Relaxed surfaces of AgAc2LiO4 (P4/mmm)

Miller indices refer to the conventional cell with roughly a = 3.8 Å, c = 8.9 Å. A slab's termination, or an adsorbate's site, needn't be the most stable one. Unless it was free, the lattice is the bulk crystal's, which may come from another functional.

A (211) slab (28 Ac, 14 Ag, 14 Li and 56 O atoms), relaxed in r2SCAN with the first 40 atoms held:
112
Lattice="9.7202 0 0 -3.786 15.912 0 0 0 27.4793" pbc="T T F"
O 1.096 6.841 11.616
O 4.063 14.797 11.616
O 7.085 3.701 12.071
Li -1.151 7.679 12.071
O 0.332 11.657 12.071
Li 1.816 15.635 12.071
O 3.355 0.561 12.526
O 6.322 8.517 12.526
Ac -0.318 4.65 12.586
Ac 2.649 12.606 12.586
Ag 1.484 1.259 12.905
O 6.344 1.259 12.905
O -0.409 9.215 12.905
Ag 4.451 9.215 12.905
Ac 6.252 5.825 13.224
Ac -0.501 13.781 13.224
O -0.388 1.957 13.284
O 2.579 9.913 13.284
Li 7.085 2.795 13.74
O -1.151 6.773 13.74
Li 0.332 10.751 13.74
O 1.816 14.729 13.74
O 4.838 3.633 14.195
O -1.915 11.589 14.195
Ac 1.166 7.722 14.255
Ac 4.133 15.678 14.255
Ag 2.967 4.331 14.574
O 7.827 4.331 14.574
O 1.074 12.287 14.574
Ag 5.934 12.287 14.574
Ac 4.769 0.94 14.893
Ac -1.985 8.896 14.893
O 1.096 5.029 14.953
O 4.063 12.985 14.953
O 7.085 1.889 15.408
Li -1.151 5.867 15.408
O 0.332 9.845 15.408
Li 1.816 13.823 15.408
O 6.322 6.705 15.863
O -0.431 14.661 15.863
O 1.213 15.452 8.106
O -1.953 14.715 8.187
O 6.803 6.251 8.437
Ag 5.974 15.591 8.41
Ac 5.027 4.587 8.45
Li 6.141 1.255 8.565
Ac -2.2 12.443 8.569
O 7.93 0.42 8.731
Li -0.484 9.476 8.667
O 0.987 8.273 8.798
O 6.441 3.189 9.314
Ac -0.356 6.428 9.293
O -0.44 11.211 9.301
Ac 2.806 14.373 9.307
O 3.503 2.739 9.41
O 6.275 10.453 9.518
Ac 3.392 0.013 9.656
Ag 1.61 3.338 9.815
Ag 4.418 11.1 9.889
Ac 6.161 7.862 10.039
O -0.288 3.947 10.217
O -1.305 8.612 10.194
O 2.551 11.727 10.251
O 5.708 0.796 10.4
Li 7.321 4.512 10.387
Li 0.543 12.405 10.383
O 4.851 5.523 10.73
Ac 1.289 9.495 10.832
Ac 8.029 1.6 10.859
O -2.009 13.16 10.934
O 0.988 14.149 10.967
Ag 2.945 6.124 11.179
O 7.769 6.186 11.182
Ag 5.9 14.01 11.283
Ac 4.808 2.718 11.617
Ac -1.941 10.714 11.662
Ac -0.362 2.833 15.818
Ac 2.61 10.828 15.862
Ag -2.268 15.448 16.196
O -0.351 7.36 16.298
Ag 4.472 7.422 16.301
O 9.427 0.386 16.546
O 2.644 15.31 16.512
Ac 6.128 4.052 16.647
Ac -0.611 11.947 16.621
O 2.566 8.023 16.749
Li 6.875 1.141 17.096
Li 0.096 9.034 17.092
O 1.709 12.751 17.079
O 4.867 1.819 17.228
O -0.997 4.934 17.285
O -2.014 9.599 17.262
Ac 1.256 5.684 17.44
Ag 3 2.447 17.59
Ag 5.807 10.209 17.664
Ac 4.026 13.533 17.824
O 1.143 3.093 17.961
O 3.915 10.807 18.069
O 7.858 2.335 18.178
Ac 7.773 7.118 18.187
O 0.977 10.357 18.165
Ac 0.826 15.085 18.172
O 6.431 5.273 18.681
O -0.512 13.126 18.749
Li 7.902 4.07 18.812
Ac -0.103 1.104 18.91
Li 1.277 12.291 18.914
O 0.615 7.295 19.042
Ac 2.391 8.959 19.029
Ag -2.342 13.867 19.069
O 5.585 14.743 19.292
O 2.418 14.007 19.373
